Relaxed surfaces of Mg16O15 (Pmmm)

Miller indices refer to the conventional cell with roughly a = 8.8 Å, b = 2.9 Å, c = 13.1 Å. A slab's termination, or an adsorbate's site, needn't be the most stable one. Unless it was free, the lattice is the bulk crystal's, which may come from another functional.

A (001) slab (32 Mg and 30 O atoms), relaxed in r2SCAN:
62
Lattice="2.9501 0 0 0 17.5892 0 0 0 27.442" pbc="T T F"
Mg 0 0 7.17
O 0 0 9.405
Mg 1.475 1.516 9.485
O 0 2.95 9.487
Mg 1.475 4.416 9.505
O 0 5.872 9.477
Mg 1.475 7.334 9.513
O 0 8.795 9.479
Mg 1.475 10.255 9.513
O 0 11.717 9.477
Mg 1.475 13.174 9.505
O 0 14.639 9.487
Mg 1.475 16.073 9.485
Mg 0 0 11.589
O 1.475 1.459 11.582
Mg 0 2.94 11.598
O 1.475 4.403 11.614
Mg 0 5.868 11.607
O 1.475 7.332 11.62
Mg 0 8.795 11.609
O 1.475 10.258 11.62
Mg 0 11.722 11.607
O 1.475 13.186 11.614
Mg 0 14.65 11.598
O 1.475 16.13 11.582
O 0 0 13.704
Mg 1.475 1.465 13.711
O 0 2.928 13.71
Mg 1.475 4.397 13.721
O 0 5.867 13.732
Mg 1.475 7.33 13.731
O 0 8.795 13.739
Mg 1.475 10.259 13.731
O 0 11.722 13.732
Mg 1.475 13.192 13.721
O 0 14.661 13.71
Mg 1.475 16.125 13.711
Mg 0 0 15.833
O 1.475 1.463 15.822
Mg 0 2.927 15.835
O 1.475 4.391 15.828
Mg 0 5.855 15.844
Mg 0 11.734 15.844
O 1.475 13.198 15.828
Mg 0 14.662 15.835
O 1.475 16.126 15.822
O 1.475 7.335 15.86
Mg 0 8.795 15.853
O 1.475 10.254 15.86
Mg 1.475 1.46 17.929
Mg 1.475 4.379 17.937
Mg 1.475 13.21 17.937
Mg 1.475 16.129 17.929
O 0 0 17.963
O 0 2.922 17.965
O 0 5.844 17.955
Mg 1.475 7.279 17.957
O 0 8.795 18.037
Mg 1.475 10.31 17.957
O 0 11.745 17.955
O 0 14.667 17.965
Mg 0 8.795 20.272

A (310) slab (80 Mg and 75 O atoms), relaxed in r2SCAN:
155
Lattice="12.477 0 0 0 13.122 0 0 0 22.6896" pbc="T T F"
Mg 1.883 6.561 7.04
O 2.065 0 7.108
O 6.206 0 7.126
O 10.422 0 7.123
O 8.3 2.025 7.147
O 0.035 2.14 7.115
O 4.125 2.082 7.129
O 0.035 10.982 7.115
O 4.125 11.04 7.129
O 8.3 11.097 7.147
Mg 0.004 0 7.161
Mg 4.143 0 7.166
Mg 8.307 0 7.18
Mg 2.078 2.085 7.168
Mg 6.234 2.055 7.187
Mg 10.38 2.069 7.181
O 6.25 4.109 7.209
O 10.324 4.087 7.184
Mg 12.342 4.191 7.188
O 2.207 4.495 7.151
O 2.207 8.627 7.151
Mg 12.342 8.931 7.188
O 6.25 9.013 7.209
O 10.324 9.035 7.184
Mg 2.078 11.037 7.168
Mg 6.234 11.067 7.187
Mg 10.38 11.053 7.181
Mg 8.293 4.047 7.266
Mg 4.244 4.094 7.281
Mg 4.244 9.028 7.281
Mg 8.293 9.075 7.266
O 0.001 0 9.229
Mg 2.063 0 9.236
O 4.132 0 9.248
O 2.068 2.129 9.22
Mg 12.47 2.125 9.246
Mg 10.329 4.233 9.238
O 0.005 4.286 9.228
Mg 12.353 6.561 9.228
O 0.005 8.836 9.228
Mg 10.329 8.889 9.238
O 2.068 10.993 9.22
Mg 12.47 10.997 9.246
Mg 6.226 0 9.267
O 8.316 0 9.275
Mg 10.399 0 9.261
Mg 4.15 2.081 9.272
O 6.222 2.054 9.276
Mg 8.309 2.073 9.286
O 10.4 2.09 9.269
O 4.181 4.178 9.288
Mg 6.24 4.156 9.287
O 8.282 4.152 9.283
Mg 2.122 4.264 9.281
Mg 2.122 8.858 9.281
O 4.181 8.944 9.288
Mg 6.24 8.966 9.287
O 8.282 8.97 9.283
Mg 4.15 11.041 9.272
Mg 8.309 11.049 9.286
O 10.4 11.032 9.269
O 6.222 11.068 9.276
O 2.06 0 11.315
Mg 4.146 0 11.345
O 10.384 0 11.345
Mg 12.458 0 11.322
Mg 2.062 2.102 11.327
O 4.146 2.07 11.345
Mg 10.384 2.121 11.345
O 12.463 2.109 11.316
O 2.084 4.188 11.335
Mg 4.146 4.174 11.345
Mg 8.268 4.251 11.336
O 10.384 4.265 11.345
Mg 10.384 6.561 11.345
O 2.084 8.934 11.335
Mg 4.146 8.948 11.345
Mg 8.268 8.871 11.336
O 10.384 8.857 11.345
Mg 2.062 11.02 11.327
Mg 10.384 11.001 11.345
O 12.463 11.013 11.316
O 4.146 11.052 11.345
O 6.231 0 11.374
Mg 8.311 0 11.367
Mg 6.229 2.102 11.363
O 8.306 2.109 11.374
O 6.207 4.188 11.354
Mg 0.024 4.251 11.354
Mg 0.024 8.871 11.354
O 6.207 8.934 11.354
Mg 6.229 11.02 11.363
O 8.306 11.013 11.374
Mg 2.065 0 13.423
O 4.16 0 13.442
Mg 10.37 0 13.429
O 12.453 0 13.414
O 2.069 2.054 13.414
Mg 4.142 2.081 13.417
Mg 8.299 2.125 13.444
O 10.369 2.09 13.42
Mg 12.459 2.073 13.403
O 0.01 4.152 13.406
Mg 2.052 4.156 13.402
O 4.111 4.178 13.402
Mg 6.169 4.264 13.408
O 4.111 8.944 13.402
Mg 6.169 8.858 13.408
O 0.01 8.97 13.406
Mg 2.052 8.966 13.402
Mg 4.142 11.041 13.417
Mg 8.299 10.997 13.444
O 10.369 11.032 13.42
Mg 12.459 11.049 13.403
O 2.069 11.068 13.414
Mg 6.229 0 13.453
O 8.291 0 13.461
O 6.224 2.129 13.47
Mg 10.44 4.233 13.451
O 8.287 4.286 13.461
Mg 8.416 6.561 13.461
O 8.287 8.836 13.461
Mg 10.44 8.889 13.451
O 6.224 10.993 13.47
Mg 12.475 4.047 15.423
Mg 4.048 4.094 15.409
Mg 4.048 9.028 15.409
Mg 12.475 9.075 15.423
Mg 4.149 0 15.523
Mg 8.288 0 15.529
Mg 12.462 0 15.51
O 12.469 2.025 15.543
Mg 2.058 2.055 15.503
Mg 6.213 2.085 15.522
Mg 10.388 2.069 15.509
O 2.041 4.109 15.481
O 10.444 4.087 15.505
Mg 8.427 4.191 15.502
O 6.084 4.495 15.538
O 6.084 8.627 15.538
Mg 8.427 8.931 15.502
O 2.041 9.013 15.481
O 10.444 9.035 15.505
Mg 6.213 11.037 15.522
Mg 2.058 11.067 15.503
Mg 10.388 11.053 15.509
O 12.469 11.097 15.543
O 2.086 0 15.563
O 6.227 0 15.581
O 10.346 0 15.566
O 4.167 2.082 15.561
O 8.257 2.14 15.574
Mg 6.409 6.561 15.649
O 4.167 11.04 15.561
O 8.257 10.982 15.574

A (001) slab (16 Mg and 15 O atoms), relaxed in r2SCAN with the first 12 atoms held:
31
Lattice="2.9501 0 0 0 8.7946 0 0 0 25.1709" pbc="T T F"
Mg 0 0 11.596
O 1.475 1.459 11.597
Mg 0 2.932 11.606
O 1.475 4.397 11.621
Mg 0 5.863 11.606
O 1.475 7.335 11.597
O 0 0 13.721
Mg 1.475 1.463 13.721
O 0 2.925 13.721
Mg 1.475 4.397 13.721
O 0 5.869 13.721
Mg 1.475 7.332 13.721
Mg 0 0 7.162
O 0 0 9.426
Mg 1.475 1.507 9.49
O 0 2.94 9.495
Mg 1.475 4.397 9.504
O 0 5.854 9.495
Mg 1.475 7.288 9.49
Mg 0 0 15.841
O 1.475 1.465 15.835
Mg 0 2.93 15.839
O 1.475 4.397 15.832
Mg 0 5.864 15.839
O 1.475 7.33 15.835
Mg 1.475 1.465 17.933
Mg 1.475 4.397 17.932
Mg 1.475 7.33 17.933
O 0 0 17.976
O 0 2.931 17.976
O 0 5.864 17.976
